Relaxed structures: amorphous SiO2/HfO2 with an oxide layer of 50% Al and 50% Tb

Each slab has the added oxide between SiO2 below and HfO2 above. Learned potentials melted, quenched and relaxed it. DFT then relaxed only its middle, for up to 12 steps.

A slab (Al4Hf24O108Si24Tb4), relaxed in r2SCAN:
164
Lattice="10.5 0 0 0 10.5 0 0 0 29" pbc="T T F"
O 7.79 6.24 5.365
O 4.939 6.402 5.417
O 10.41 6.859 5.356
O 6.233 4.165 5.59
O 9.533 4.225 5.696
O 2.525 7.428 5.74
O 0.733 9.463 5.727
O 2.498 0.951 5.905
Si 6.339 5.727 5.92
Si 9.263 5.832 5.948
O 10.414 1.648 6.012
O 7.831 2.153 5.987
O 5.089 1.95 6.149
Si 0.988 7.881 6.076
Si 1.001 0.464 6.353
Si 9.294 2.764 6.421
Si 6.422 2.822 6.458
Si 3.802 6.824 6.532
Si 3.625 1.691 6.817
O 2.949 3.075 7.304
O 6.349 5.993 7.527
O 4.55 7.909 7.497
O 3.467 5.588 7.566
O 9.305 6.053 7.572
O 0.857 7.606 7.678
O 1.061 4.887 7.915
O 0.977 0.293 7.959
O 9.174 3.035 8.045
O 6.599 3.22 8.045
O 7.126 8.416 8.002
O 3.947 0.714 8.05
Si 2.572 4.368 8.178
Si 5.906 7.375 8.232
Si 0.24 6.236 8.308
O 9.079 9.995 8.691
O 6.504 0.295 8.795
Si 7.905 3.385 9.022
Si 7.565 9.588 9.021
Si 5.026 0.759 9.267
Si 0.074 10.351 9.256
O 8.26 4.795 9.613
O 3.016 4.203 9.705
O 5.521 7.203 9.776
O 10.271 6.373 9.889
O 4.716 2.209 10.039
O 0.026 1.145 10.223
O 0.717 9.165 10.234
O 7.767 2.377 10.265
O 5.623 4.702 10.428
Si 4.343 3.742 10.523
O 7.449 9.251 10.591
O 4.779 10.313 10.569
Si 8.961 5.75 10.684
Si 5.999 6.221 10.981
O 7.603 6.537 11.161
Al 6.276 10.009 11.584
Si 0.163 1.278 11.847
Si 7.794 2.22 11.879
Si 1.019 9.12 11.867
O 3.823 3.541 12.027
O 9.508 5.048 12.046
Tb 3.567 1.08 12.091
O 6.758 1.055 12.218
O 1.587 1.926 12.192
O 2.581 9.497 12.173
O 5.09 6.484 12.261
O 9.33 2.009 12.374
O 0.073 10.271 12.493
O 7.39 3.587 12.665
O 0.763 7.718 12.686
O 5.44 9.42 13.003
Tb 3.806 7.884 13.217
Si 8.514 4.599 13.283
O 1.759 5.474 13.531
Hf 3.035 4 13.836
O 7.747 5.868 13.882
O 4.221 1.98 13.963
Si 1.033 6.846 14.074
O 9.354 3.951 14.513
Al 6.035 9.306 14.669
O 1.819 2.992 14.95
O 2.244 7.545 14.903
O 7.611 8.684 14.972
O 10.255 6.658 15.064
O 4.084 5.073 15.211
O 4.767 8.221 15.2
Si 5.031 1.667 15.308
O 6.05 0.393 15.422
Hf 8.24 6.972 15.42
O 5.969 2.913 15.725
Hf 0.156 3.303 15.796
Al 5.558 4.548 16.033
O 6.566 6.007 16.276
O 3.897 1.315 16.414
O 10.103 1.584 16.437
Tb 3.665 7.023 16.603
O 0.817 4.299 17.487
O 8.711 7.283 17.522
Tb 6.597 0.458 17.763
O 5.177 4.524 17.777
O 4.877 9.54 17.816
O 1.508 9.734 17.779
O 8.552 4.764 17.924
Hf 3.326 0.344 17.995
O 8.636 10.129 17.955
Hf 10.445 0.598 18.093
O 1.694 6.955 18.054
Hf 10.275 6.029 18.171
Hf 6.652 6.021 18.355
O 1.829 1.686 18.498
O 4.913 7.125 18.6
O 7.001 2.322 18.795
O 4.576 1.469 19.051
O 10.031 2.169 19.311
Hf 1.412 3.409 19.309
Hf 8.552 8.596 19.348
Hf 5.088 3.305 19.37
Hf 8.492 3.425 19.393
Hf 1.456 8.469 19.378
Al 5.089 8.702 19.482
O 7.227 7.223 19.739
O 10.219 7.353 19.652
O 3.23 4.172 19.781
O 3.315 9.43 19.813
O 6.657 9.722 19.776
O 6.727 4.593 19.907
O 10.339 4.71 19.854
O 10.386 9.835 19.86
O 1.541 3.352 21.503
O 5.039 3.351 21.503
O 8.54 3.351 21.504
O 1.538 8.601 21.505
O 5.04 8.601 21.506
O 8.54 8.602 21.506
O 1.541 0.627 21.699
O 5.043 0.626 21.699
O 8.54 0.625 21.704
O 1.543 5.877 21.696
O 5.04 5.876 21.7
O 8.541 5.875 21.703
Hf 3.291 4.762 21.988
Hf 6.789 4.763 21.988
Hf 10.292 4.763 21.987
Hf 3.29 10.014 21.988
Hf 6.79 10.012 21.993
Hf 10.291 10.012 21.991
Hf 1.542 2.099 23.086
Hf 5.041 2.097 23.087
Hf 8.54 2.098 23.088
Hf 1.542 7.347 23.087
Hf 5.04 7.347 23.089
Hf 8.542 7.347 23.089
O 6.79 0.95 23.518
O 10.291 0.95 23.514
O 3.292 0.95 23.513
O 3.29 3.39 23.459
O 6.787 3.389 23.459
O 10.291 3.389 23.457
O 3.291 6.2 23.515
O 6.789 6.201 23.513
O 10.294 6.197 23.512
O 3.287 8.641 23.458
O 6.79 8.64 23.464
O 10.291 8.637 23.461

A slab (Al4Hf24O108Si24Tb4), relaxed in r2SCAN:
164
Lattice="10.5 0 0 0 10.5 0 0 0 29" pbc="T T F"
O 7.074 5.351 5.429
O 8.519 3.264 5.5
O 4.987 6.878 5.589
O 9.658 9.838 5.62
O 0.181 1.954 5.768
O 0.359 4.674 5.78
O 10.15 7.222 5.791
O 5.812 2.971 5.867
O 3.707 4.437 5.903
O 2.232 6.563 5.858
O 7.643 7.976 5.869
Si 7.146 3.866 6.097
Si 6.57 6.749 6.079
Si 9.993 3.36 6.191
Si 3.713 6.039 6.251
Si 9.18 8.419 6.296
Si 0.029 0.477 6.42
Si 0.732 6.16 6.36
O 3.584 1.677 6.512
Si 4.358 3.107 6.601
O 1.559 10.446 6.628
Si 2.772 0.63 7.47
O 7.267 3.893 7.722
O 6.54 6.491 7.667
O 9.819 3.483 7.802
O 9.779 0.637 7.864
O 3.912 6.239 7.855
O 9.44 8.628 7.915
O 0.684 6.24 7.99
O 3.672 9.899 8.072
O 4.418 3.445 8.171
O 2.139 1.494 8.698
Si 8.556 4.02 8.677
Si 5.299 6.483 8.679
Si 9.726 9.904 8.94
O 8.817 5.601 9
O 5.192 7.968 9.288
Si 10.362 6.018 9.379
Si 4.068 9.108 9.454
Si 4.859 3.813 9.685
O 0.72 9.979 9.746
O 5.484 5.311 9.751
O 2.708 8.333 9.96
Si 1.423 1.081 10.082
O 5.992 2.752 10.139
O 8.586 3.282 10.097
O 8.662 9.947 10.125
O 0.152 7.42 10.164
O 0.347 2.189 10.301
O 0.28 4.798 10.394
O 4.637 10.174 10.485
Si 1.274 8.475 10.664
O 3.65 3.801 10.793
Si 10.017 3.427 10.891
O 2.293 0.795 11.379
Si 6.409 2.305 11.646
O 7.211 0.917 11.672
Si 8.522 10.444 11.708
Al 3.965 0.421 11.85
O 9.9 0.529 12.215
O 4.779 2.013 12.221
O 1.243 8.738 12.193
O 9.716 3.299 12.421
Si 3.822 3.508 12.405
O 6.95 3.39 12.646
O 8.155 9.211 12.723
O 2.472 3.171 13.164
O 4.758 4.469 13.259
O 3.812 10.177 13.359
Tb 1.11 0.02 13.46
Si 9.578 3.016 14.016
Si 8.515 8.963 14.294
O 0.311 2.032 14.427
Hf 6.135 3.661 14.534
O 8.21 2.294 14.597
O 9.755 4.476 14.616
O 7.971 7.451 14.654
Al 4.233 0.495 14.837
Al 1.911 2.76 14.797
O 10.036 9.306 14.776
O 5.701 1.635 14.944
O 2.665 1.213 15.108
O 7.454 9.789 15.243
O 3.915 6.881 15.404
Tb 9.556 6.259 15.608
Tb 5.913 7.78 15.765
O 4.594 3.877 15.861
O 1.098 7.258 15.881
O 4.66 9.671 15.931
Hf 7.377 1.104 16.012
O 7.285 4.65 15.953
O 1.586 3.913 16.064
Si 2.643 7.072 16.304
Tb 0.557 9.219 17.19
O 8.357 2.347 17.332
O 2.837 8.298 17.401
O 2.611 5.892 17.546
O 5.761 6.189 17.52
O 9.13 7.873 17.47
O 5.969 0.807 17.562
Hf 4.373 4.603 17.592
O 9.147 10.441 17.636
O 2.511 0.264 17.745
O 9.658 5.197 17.682
O 6.336 8.717 17.82
Hf 7.739 4.214 17.894
Hf 1.118 4.294 17.88
Hf 4.353 9.855 17.916
Al 8.007 9.222 18.349
O 5.84 3.526 18.414
O 2.927 3.365 18.517
O 0.48 2.59 18.622
Hf 9.37 1.448 19.102
O 0.762 8.007 19.059
Hf 2.273 1.537 19.197
Hf 9.559 6.787 19.179
Hf 6.226 1.764 19.301
Hf 2.621 7.126 19.299
Hf 6.053 7.143 19.272
O 4.302 8.358 19.428
O 7.712 5.573 19.523
O 7.663 0.211 19.633
O 4.3 0.718 19.604
O 7.959 2.845 19.647
O 0.644 0.358 19.716
O 0.884 5.535 19.655
O 4.25 5.739 19.664
O 7.932 8.056 19.679
O 2.506 1.493 21.331
O 6.011 1.49 21.331
O 9.508 1.493 21.334
O 2.505 6.744 21.333
O 6.01 6.74 21.328
O 9.511 6.741 21.328
O 2.509 4.214 21.528
O 6.009 4.213 21.521
O 9.51 4.213 21.53
O 2.508 9.465 21.53
O 6.01 9.462 21.524
O 9.508 9.464 21.525
Hf 0.757 0.08 21.817
Hf 4.26 0.077 21.814
Hf 7.759 0.079 21.815
Hf 0.759 5.329 21.817
Hf 4.259 5.328 21.812
Hf 7.76 5.327 21.811
Hf 2.509 2.741 22.917
Hf 6.009 2.742 22.914
Hf 9.508 2.741 22.921
Hf 2.508 7.992 22.918
Hf 6.009 7.99 22.914
Hf 9.508 7.991 22.914
O 0.758 1.447 23.292
O 4.258 1.445 23.286
O 7.759 1.447 23.291
O 0.759 3.89 23.344
O 4.26 3.887 23.339
O 7.755 3.889 23.341
O 0.757 6.697 23.291
O 4.261 6.694 23.287
O 7.76 6.696 23.284
O 0.756 9.139 23.342
O 4.26 9.136 23.341
O 7.758 9.138 23.341

A slab (Al4Hf24O108Si24Tb4), relaxed in r2SCAN:
164
Lattice="10.5 0 0 0 10.5 0 0 0 29" pbc="T T F"
O 1.726 0.815 5.418
O 8.563 4.352 5.471
O 9.904 9.843 5.539
O 4.494 1.259 5.616
O 8.873 7.211 5.551
O 7.326 1.817 5.742
O 9.898 2.016 5.776
O 2.766 3.223 5.799
O 5.592 3.574 6.023
Si 0.227 0.651 6.08
Si 2.967 1.622 6.11
Si 8.208 5.837 6.127
O 6.58 5.995 6.08
Si 8.563 2.838 6.157
Si 5.797 2.002 6.284
O 1.761 5.754 6.303
Si 9.53 8.482 6.366
Si 2.728 4.519 6.752
Si 5.654 4.928 6.888
O 0.451 7.987 6.92
O 4.114 5.325 7.014
Si 1.43 6.865 7.455
O 8.553 8.902 7.58
O 0.432 0.506 7.695
O 2.876 1.287 7.704
O 8.64 5.703 7.698
O 8.455 3.114 7.771
O 5.712 1.647 7.855
O 2.737 7.598 8.085
O 2.188 3.916 8.168
O 6.353 4.644 8.335
Si 7.969 4.474 8.545
Si 1.719 0.686 8.679
O 0.811 6.047 8.707
O 6.681 10.021 8.997
Si 6.471 1.073 9.111
Si 8.082 9.222 9.077
O 2.398 9.878 9.179
Si 1.579 4.798 9.441
Si 2.837 8.414 9.433
O 9.004 10.387 9.708
O 4.37 8.327 9.933
O 1.498 1.551 9.962
O 8.486 4.278 10.042
O 7.9 8.037 10.227
O 6.832 1.882 10.361
O 0.711 3.864 10.408
O 2.598 5.474 10.56
O 1.818 7.925 10.591
Si 1.183 2.506 11.21
Tb 8.622 1.017 11.534
Si 4.527 8.528 11.528
Si 8.015 4.427 11.581
O 6.605 5.118 11.586
Si 2.236 6.711 11.559
Si 7.604 8.257 11.865
O 2.592 2.678 12.041
O 5.967 8.039 12.018
O 0.009 1.901 12.066
O 4.021 9.905 12.054
O 3.694 7.205 12.194
O 8.042 9.683 12.38
O 9.332 4.925 12.488
O 7.901 3.083 12.643
O 1.216 6.62 12.771
O 7.982 7.13 12.957
Tb 5.32 5.88 13.06
Si 3.275 2.946 13.504
Si 8.956 3.893 13.716
O 3.803 4.456 13.715
O 1.366 9.188 13.758
O 4.457 1.845 13.89
Tb 3.206 10.341 13.974
Si 1.108 7.641 14.088
Al 8.62 6.792 14.517
O 2.099 2.393 14.566
O 9.836 2.929 14.579
O 8.302 4.995 14.834
O 10.228 7.268 14.828
O 5.092 9.734 14.995
O 7.459 0.98 15.148
O 2.3 7.181 15.098
O 5.161 6.435 15.19
O 6.092 3.7 15.45
Hf 5.763 1.726 15.561
Tb 9.42 1.39 15.941
O 7.668 7.455 15.852
Hf 5.68 8.206 16.001
Al 4.699 4.858 16.101
O 3.03 0.698 16.238
Si 2.473 2.289 16.164
O 3.7 3.302 16.398
Al 7.565 4.411 16.458
Al 2.047 6.853 16.741
O 1.052 2.304 16.987
O 8.135 2.82 17.044
O 3.454 5.797 17.133
O 6.122 5.227 17.304
O 4.282 8.651 17.468
O 1.761 8.449 17.611
O 5.798 1.637 17.674
O 8.666 5.372 17.707
O 1.052 5.703 17.746
O 6.702 8.71 17.766
O 9.611 8.804 17.77
Hf 8.271 7.43 17.887
Hf 2.949 10.124 17.971
O 9.665 0.941 18.251
O 2.921 1.669 18.653
Hf 8.001 1.895 18.854
Hf 0.786 1.925 19.019
Hf 2.87 5.381 19.014
Hf 10.219 5.121 19.142
Hf 0.44 8.488 19.179
Hf 4.809 1.851 19.345
O 4.332 3.947 19.318
Hf 5.961 5.217 19.27
Hf 5.396 8.538 19.253
O 9.605 3.195 19.391
O 4.464 6.688 19.42
O 9.587 6.977 19.538
O 4.32 10.273 19.469
O 1.4 10.364 19.509
O 6.88 3.435 19.735
O 1.573 3.833 19.651
O 6.967 7.027 19.664
O 7.008 0.332 19.755
O 1.766 6.96 19.809
O 0.424 1.784 21.358
O 5.673 1.784 21.364
O 0.422 5.285 21.359
O 5.671 5.286 21.364
O 0.421 8.783 21.359
O 5.67 8.785 21.365
O 2.952 1.785 21.557
O 8.201 1.785 21.561
O 2.95 5.284 21.558
O 8.199 5.287 21.562
O 2.949 8.785 21.558
O 8.198 8.786 21.561
Hf 1.838 0.035 21.842
Hf 7.088 0.036 21.849
Hf 1.839 3.533 21.842
Hf 7.089 3.535 21.848
Hf 1.837 7.034 21.842
Hf 7.085 7.036 21.851
Hf 4.424 1.783 22.948
Hf 9.676 1.784 22.946
Hf 4.422 5.283 22.948
Hf 9.675 5.285 22.945
Hf 4.421 8.784 22.949
Hf 9.674 8.784 22.945
O 0.469 0.035 23.313
O 5.718 0.034 23.321
O 0.47 3.532 23.313
O 5.719 3.534 23.318
O 0.47 7.035 23.316
O 5.718 7.034 23.323
O 3.277 0.035 23.371
O 8.529 0.036 23.374
O 3.278 3.534 23.372
O 8.531 3.537 23.373
O 3.277 7.034 23.37
O 8.53 7.037 23.374

A slab (Al4Hf24O108Si24Tb4), relaxed in r2SCAN:
164
Lattice="10.5 0 0 0 10.5 0 0 0 29" pbc="T T F"
O 9.453 1.031 5.489
O 2.692 1.472 5.501
O 0.976 9.902 5.481
O 3.265 4.152 5.724
O 4.354 6.725 5.747
O 9.105 8.671 5.688
O 3.424 9.337 5.674
O 8.498 3.562 5.87
Si 9.963 10.041 6
O 0.69 3.065 6.119
Si 2.359 10.477 6.096
O 5.934 4.643 6.159
O 8.193 6.123 6.214
Si 9.647 2.476 6.284
Si 2.338 2.895 6.251
Si 4.397 5.188 6.362
Si 4.208 8.184 6.494
Si 7.524 4.675 6.599
Si 8.807 7.499 6.821
O 5.645 8.907 6.772
O 9.979 10.101 7.622
O 2.252 0.192 7.728
O 10.143 7.243 7.684
O 9.347 2.107 7.847
O 2.799 2.696 7.808
O 3.351 7.867 7.847
O 3.961 5.355 7.93
O 7.769 8.031 7.928
O 7.481 0.161 7.974
Si 6.704 9.219 7.957
O 7.533 4.379 8.185
Si 9.003 0.622 8.404
Si 2.952 1.328 8.673
Si 3.072 6.487 8.682
O 1.5 6.109 8.816
O 4.458 0.77 8.936
Si 0.258 7.048 9.135
O 5.79 9.153 9.343
Si 7.787 3.894 9.717
O 0.662 8.469 9.741
O 6.761 2.622 9.918
O 9.389 3.684 9.891
O 9.175 0.561 9.972
O 2.163 1.684 10.036
Si 4.614 10.007 10.107
O 3.663 6.756 10.199
O 2.973 9.622 10.188
O 10.05 6.161 10.287
O 1.488 4.15 10.551
O 4.184 3.135 10.678
Si 10.416 4.593 10.747
Si 2.542 2.969 10.937
Si 1.56 9.193 10.853
Si 5.56 2.279 10.962
O 7.506 4.903 10.973
O 5.208 0.649 11.271
Si 9.789 0.686 11.455
O 0.759 10.445 11.472
O 5.963 6.727 11.611
Si 4.416 7.17 11.589
O 4.669 8.834 11.656
O 10.082 2.14 11.995
Si 7.12 5.823 12.236
O 10.178 4.783 12.33
O 1.529 8.275 12.254
O 6.178 2.749 12.381
O 8.811 10.366 12.444
O 2.419 2.745 12.525
O 3.698 6.541 12.877
O 8.181 6.803 13.023
Al 4.737 10.014 13.027
O 3.049 0.113 13.071
Tb 10.468 6.689 13.344
O 6.488 5.005 13.547
Al 1.758 9.537 13.536
Al 3.478 1.848 13.683
Tb 0.345 3.165 13.724
Si 5.947 3.472 13.797
O 5.091 1.016 14.008
Al 9.107 0.117 14.117
O 4.349 3.525 14.151
O 5.285 8.942 14.392
O 0.196 9.819 14.409
O 1.23 5.278 14.464
O 9.194 1.747 14.709
Tb 3.36 5.468 14.676
O 2.237 1.891 14.872
Tb 7.041 7.665 14.867
O 2.443 8.669 14.922
O 7.763 9.829 14.985
O 6.701 2.776 15.058
O 9.174 4.683 15.126
Hf 6.324 0.633 15.609
O 10.298 7.251 15.593
O 4.985 6.707 15.85
O 0.416 3.067 16.047
Hf 8.547 3.073 16.109
Hf 4.066 8.598 16.174
Si 1.62 2.026 16.32
Hf 0.61 8.99 16.317
Hf 0.044 5.364 16.527
O 4.918 10.307 16.677
O 1.205 0.528 16.885
O 1.983 5.23 17.045
O 7.55 1.395 17.1
O 7.262 7.658 17.078
O 7.145 4.677 17.33
O 2.238 8.356 17.305
O 2.564 2.481 17.551
Hf 5.831 6.151 17.749
O 9.757 9.084 17.743
O 9.546 3.825 17.769
O 4.602 7.861 18.194
O 9.55 6.288 18.308
O 4.527 4.858 18.429
Hf 8.412 8.019 18.692
Hf 2.68 4.476 18.755
Hf 1.438 1.145 18.932
O 10.036 1.232 18.866
Hf 8.143 1.074 19.039
Hf 8.303 4.673 19.023
Hf 2.91 8.044 19.161
O 2.068 6.306 19.55
O 7.088 6.371 19.462
O 7.456 9.749 19.476
O 7.419 2.866 19.582
O 1.994 9.822 19.577
O 1.69 2.967 19.699
O 3.224 1.094 21.227
O 8.474 1.093 21.229
O 3.223 4.587 21.225
O 8.473 4.59 21.23
O 3.222 8.092 21.223
O 8.471 8.091 21.228
O 0.696 1.096 21.424
O 5.945 1.088 21.417
O 0.694 4.591 21.421
O 5.945 4.585 21.422
O 0.694 8.092 21.423
O 5.944 8.087 21.419
Hf 1.813 2.844 21.711
Hf 7.063 2.838 21.71
Hf 1.808 6.341 21.707
Hf 7.059 6.337 21.711
Hf 1.81 9.844 21.709
Hf 7.061 9.839 21.71
Hf 4.478 1.087 22.811
Hf 9.726 1.093 22.814
Hf 4.474 4.585 22.811
Hf 9.726 4.59 22.814
Hf 4.472 8.086 22.808
Hf 9.722 8.09 22.813
O 0.374 2.844 23.24
O 3.182 2.842 23.187
O 5.624 2.834 23.236
O 8.431 2.841 23.187
O 0.37 6.34 23.236
O 3.178 6.342 23.178
O 5.619 6.335 23.235
O 8.428 6.344 23.185
O 0.371 9.843 23.235
O 3.18 9.838 23.182
O 5.622 9.837 23.232
O 8.429 9.841 23.185

A slab (Al4Hf24O108Si24Tb4), relaxed in r2SCAN:
164
Lattice="10.5 0 0 0 10.5 0 0 0 29" pbc="T T F"
O 9.097 1.572 5.303
O 8.231 4.339 5.391
O 7.171 6.848 5.393
O 8.261 9.441 5.448
O 0.413 10.182 5.692
Si 9.341 0.075 5.954
O 3.192 10.084 6.044
Si 8.939 3.014 6.095
O 5.529 4.785 6.063
Si 7.1 5.345 6.073
Si 7.196 8.347 6.081
O 5.653 8.899 6.098
O 5.599 0.946 6.277
O 2.897 3.779 6.516
O 10.487 3.394 6.605
Si 4.717 10.113 6.664
Si 1.708 10.411 6.676
O 1.726 1.472 7.114
O 7.702 2.66 7.118
Si 4.393 4.19 7.122
Si 1.526 3.075 7.179
Si 6.295 1.896 7.415
O 9.164 0.213 7.571
O 7.541 5.536 7.633
O 7.702 8.119 7.61
O 5.116 2.912 7.817
O 1.435 9.415 7.932
O 4.487 10.1 8.273
O 4.138 5.215 8.354
O 6.744 0.899 8.607
Si 7.386 6.855 8.576
O 1.603 3.578 8.713
Si 8.28 0.438 8.892
O 5.848 6.997 9.075
Si 1.668 9.153 9.511
Si 4.961 5.711 9.647
O 9.022 1.7 9.672
O 2.127 7.611 9.675
O 8.447 6.837 9.754
Si 4.328 0.054 9.852
O 8.27 9.707 9.913
O 4.562 1.645 10.07
O 2.758 10.18 10.129
Si 1.655 3.699 10.302
O 5.456 4.277 10.265
O 0.301 9.255 10.338
O 1.447 5.261 10.642
O 3.967 6.276 10.832
Si 2.331 6.589 10.896
O 0.59 2.683 10.994
Si 4.658 2.999 10.968
O 5.266 9.798 10.952
Si 9.656 1.901 11.148
O 3.028 3.354 11.124
Si 9.395 9.504 11.074
Si 8.279 6.798 11.372
O 9.594 0.433 11.839
O 9.333 5.64 11.773
O 6.784 6.462 11.779
O 8.886 8.237 11.947
O 8.809 2.942 12.1
O 5.285 2.816 12.401
O 2.135 7.147 12.37
Si 5.554 10.015 12.576
Si 9.302 4.417 12.807
O 6.823 0.413 12.961
Tb 5.05 6.586 13.039
O 5.864 8.586 13.334
O 4.148 10.464 13.261
O 0.204 4.281 13.508
O 0.955 1.29 13.59
Tb 1.979 3.154 13.624
Tb 7 2.433 13.655
O 8.007 4.598 13.749
O 3.81 4.823 13.752
Al 1.684 7.703 13.947
O 0.793 9.165 14.004
Si 0.924 0.118 14.653
O 3.327 7.95 14.701
Al 3.834 9.68 14.778
O 6.295 6.403 14.946
Si 4.391 4.254 15.143
Tb 7.043 8.325 15.243
O 3.615 2.834 15.345
O 5.921 3.702 15.333
O 1.241 6.688 15.3
O 2.463 0.189 15.447
O 8.285 2.762 15.565
Hf 7.726 5.026 15.723
O 1.244 2.826 15.814
O 8.762 6.885 15.754
O 10.305 0.298 15.891
O 5.212 9.777 15.858
O 4.118 5.472 16.211
Al 2.825 6.735 16.208
Al 2.614 1.793 16.396
Hf 9.926 2.652 16.566
O 9.593 4.627 16.843
Hf 10.387 6.499 16.979
O 3.734 7.767 17.436
O 6.621 4.841 17.485
O 1.838 5.73 17.498
O 6.537 1.059 17.613
O 6.477 8.175 17.582
O 0.958 8.395 17.595
O 1.482 1.137 17.693
O 3.953 1.66 17.748
Hf 5.681 3.038 17.84
Hf 5.286 9.903 17.85
Hf 0.082 10.171 17.889
Hf 5.165 6.251 18.158
O 9.402 1.693 18.262
O 9.196 7.029 18.49
O 4.285 4.271 18.568
O 8.863 9.779 18.816
Hf 2.433 8.071 19.138
O 3.711 9.834 19.098
Hf 7.768 1.055 19.241
Hf 2.618 1.127 19.304
Hf 2.429 4.889 19.264
Hf 7.773 8.032 19.252
O 6.516 2.715 19.586
O 1.729 2.988 19.647
O 3.736 6.507 19.564
O 6.404 6.604 19.693
O 6.476 9.924 19.663
O 1.226 10.036 19.673
O 1.218 6.516 19.795
O 2.467 1.21 21.362
O 7.719 1.218 21.368
O 2.469 4.714 21.363
O 7.719 4.708 21.368
O 2.469 8.212 21.367
O 7.718 8.212 21.367
O 5.191 1.213 21.557
O 10.44 1.212 21.557
O 5.191 4.711 21.561
O 10.441 4.713 21.559
O 5.192 8.211 21.562
O 10.44 8.213 21.561
Hf 1.055 2.963 21.843
Hf 1.056 6.463 21.849
Hf 1.056 9.963 21.847
Hf 6.306 9.964 21.849
Hf 6.309 2.962 21.854
Hf 6.306 6.461 21.851
Hf 3.719 1.211 22.947
Hf 3.719 4.71 22.95
Hf 8.972 1.212 22.952
Hf 8.972 4.711 22.952
Hf 3.72 8.211 22.951
Hf 8.97 8.212 22.951
O 2.425 2.963 23.317
O 7.676 2.965 23.331
O 2.425 6.463 23.324
O 7.676 6.463 23.324
O 2.425 9.966 23.322
O 7.676 9.966 23.322
O 4.867 2.96 23.376
O 10.119 2.961 23.372
O 4.867 6.46 23.375
O 10.118 6.462 23.375
O 4.866 9.961 23.373
O 10.118 9.962 23.375

A slab (Al4Hf24O108Si24Tb4), relaxed in r2SCAN:
164
Lattice="10.5 0 0 0 10.5 0 0 0 29" pbc="T T F"
O 8.393 4.509 5.187
O 8.244 7.063 5.177
O 7.973 9.884 5.261
O 0.347 5.81 5.398
O 7.394 2.097 5.529
O 5.726 4.216 5.662
O 3.001 4.612 5.691
Si 9.213 5.822 5.713
O 9.852 1.128 5.865
Si 8.248 0.815 6.037
Si 7.237 3.66 5.965
Si 8.273 8.459 6.018
O 0.649 3.451 6.108
Si 1.443 4.853 6.201
O 4.195 2.248 6.298
Si 4.308 3.884 6.385
O 9.821 8.393 6.455
Si 0.405 1.994 6.745
O 1.873 1.411 6.996
O 9.158 5.789 7.34
O 1.326 9.439 7.265
Si 3.43 1.327 7.385
O 7.431 8.527 7.433
O 3.8 10.243 7.49
O 7.784 0.582 7.591
O 7.485 3.846 7.578
O 1.698 5.361 7.732
Si 0.031 8.687 7.857
O 4.382 4.26 7.989
O 10.147 2.132 8.14
O 3.086 7.684 8.052
Si 2.68 9.255 8.113
Si 8.338 4.94 8.436
Si 7.905 9.722 8.472
Si 1.965 6.646 8.671
O 0.535 7.417 8.728
O 9.495 9.501 8.802
O 3.798 1.893 8.857
Si 4.008 3.433 9.343
O 9.384 4.155 9.406
O 7.501 5.758 9.528
Si 9.729 2.599 9.608
O 2.42 9.621 9.688
O 7.019 9.819 9.795
O 2.613 3.736 10.079
O 2.502 6.434 10.136
O 8.629 1.829 10.497
O 0.543 2.378 10.522
O 5.061 3.843 10.504
O 8.012 7.768 10.975
Si 7.59 6.226 11.084
Si 1.508 3.452 11.212
Si 7.427 9.231 11.265
Si 2.562 9.789 11.277
O 0.944 4.909 11.568
Si 2.116 6.045 11.648
O 6.085 5.997 11.655
O 2.858 0.798 11.767
Si 4.989 4.829 11.831
O 8.511 10.199 11.948
O 3.619 8.8 11.967
O 1.026 9.741 12.006
Si 8.638 1.318 12.08
O 3.518 5.419 12.184
O 8.635 5.553 12.164
O 6.15 9.119 12.186
O 1.509 7.191 12.516
Al 1.195 0.992 12.646
O 1.818 2.769 12.647
O 10.026 1.556 12.92
O 7.461 2.016 12.88
O 5.281 3.866 13.082
Al 0.449 8.411 13.081
Si 4.823 8.982 13.065
O 9.334 7.813 13.355
Tb 3.904 2.152 13.454
Si 9.047 6.252 13.629
O 4.682 10.434 13.84
O 4.902 7.737 14.073
O 1.577 0.691 14.38
Tb 7.065 3.401 14.406
O 10.424 5.825 14.54
O 7.897 5.68 14.635
O 1.097 8.562 14.737
O 2.696 3.32 14.944
Tb 0.468 2.623 15.075
O 5.385 2.14 15.229
O 8.966 3.305 15.531
Al 1.042 6.943 15.462
Al 1.965 9.9 15.592
O 2.694 6.362 15.719
Hf 4.835 0.352 15.892
O 3.58 9.134 15.861
Hf 4.567 7.387 16.02
Hf 2.979 4.458 16.421
O 3.054 1.002 16.466
Tb 9.168 5.275 16.486
O 6.471 7.858 16.46
O 0.952 4.539 16.844
O 0.156 7.138 16.992
O 4.751 5.245 17.094
O 1.237 9.806 17.228
O 0.287 1.832 17.255
O 5.905 0.163 17.484
O 2.853 3.213 18.122
O 7.8 6.099 18.108
O 4.548 8.026 18.056
Hf 2.074 1.187 18.16
Hf 6.836 7.926 18.35
Hf 0.147 8.559 18.415
O 8.653 8.739 18.44
O 9.416 3.985 18.552
O 7.843 1.419 18.823
Hf 9.669 1.934 18.881
Hf 1.12 4.519 18.862
Hf 4.584 4.844 19.148
O 2.751 5.591 19.133
O 3.477 0.211 19.198
Hf 5.995 1.023 19.215
O 0.295 0.154 19.424
O 5.557 3.031 19.624
O 1.813 8.186 19.64
Hf 3.704 8.787 19.574
O 5.671 6.417 19.725
O 0.925 2.74 19.845
Hf 8.55 5.456 19.805
O 10.487 6.09 19.782
O 5.922 9.675 20.066
O 7.838 7.088 20.837
O 10.014 8.351 21.052
O 9.39 4.14 21.201
O 4.34 4.688 21.33
O 6.971 1.307 21.439
O 6.868 4.754 21.449
Hf 0.265 10.218 21.404
O 4.357 1.309 21.49
O 9.678 1.411 21.468
O 4.407 8.158 21.454
O 1.586 4.781 21.673
Hf 0.916 6.777 21.656
Hf 5.847 3.035 21.826
Hf 0.515 2.979 21.933
Hf 5.953 6.568 21.856
O 1.658 1.122 21.997
O 1.679 8.726 22.203
Hf 5.754 10.248 22.169
Hf 8.529 7.99 22.527
O 6.553 8.517 22.658
Hf 8.44 4.682 22.851
O 9.832 6.414 22.863
Hf 8.308 1.368 23.004
Hf 3.134 4.784 22.975
O 9.268 9.889 22.966
Hf 3.233 1.504 23.137
Hf 3.374 8.131 23.113
O 7.201 3.121 23.334
O 4.48 3.105 23.366
O 4.559 6.396 23.375
O 7.402 6.356 23.353
O 2.104 6.54 23.417
O 9.676 3.038 23.485
O 2.003 3.114 23.538
O 3.935 10.086 23.561
O 6.691 0.425 23.744
